Relaxed point defects in K2VPO6 (P21212)

Each is one defect in a periodic cell, named by the atoms that it adds and removes. Nearby atoms may have rearranged, and its site needn't be the most stable one. Unless it was free, the lattice is the bulk crystal's, which may come from another functional.

One interstitial O atom (K8O25P4V4), relaxed in r2SCAN with the lattice free:
41
Lattice="7.7497 0.0466 0.0238 0.0456 7.7658 0.4353 0.0305 0.6074 11.0079" pbc="T T T"
O 6.31 1.881 0.907
K 3.939 3.773 0.929
O 1.445 6.099 1.264
P 5.981 1.236 2.218
O 1.538 2.895 2.213
O 6.088 7.414 2.394
O 1.762 0.166 2.491
O 6.128 4.609 2.49
P 1.798 6.346 2.703
O 4.655 1.578 2.83
V 1.172 1.725 3.232
O 3.101 5.793 3.195
O 7.115 1.437 3.306
V 6.578 5.927 3.322
O 0.62 5.872 3.657
K 4.229 3.698 4.471
O 2.289 1.816 4.695
O 5.896 5.857 4.807
O 1.022 2.466 4.936
K 3.92 7.504 5.187
K 0.074 4.643 6.425
O 5.738 2.86 6.579
O 1.981 6.516 6.836
K 7.769 0.855 6.873
O 3.255 3.042 7.859
V 5.067 2.879 8.075
O 4.448 6.327 8.066
V 2.637 6.374 8.331
O 0.797 2.853 8.413
O 6.938 6.38 8.459
O 5.494 1.524 8.854
P 2.131 3.254 8.966
O 5.598 4.324 9.035
P 5.638 5.925 9.046
O 2.136 4.849 9.173
O 2.185 7.648 9.224
K 7.719 0.75 10.311
O 2.532 2.68 10.29
O 5.345 6.319 10.465
K 7.763 4.649 11.225
K 3.888 8.301 11.431
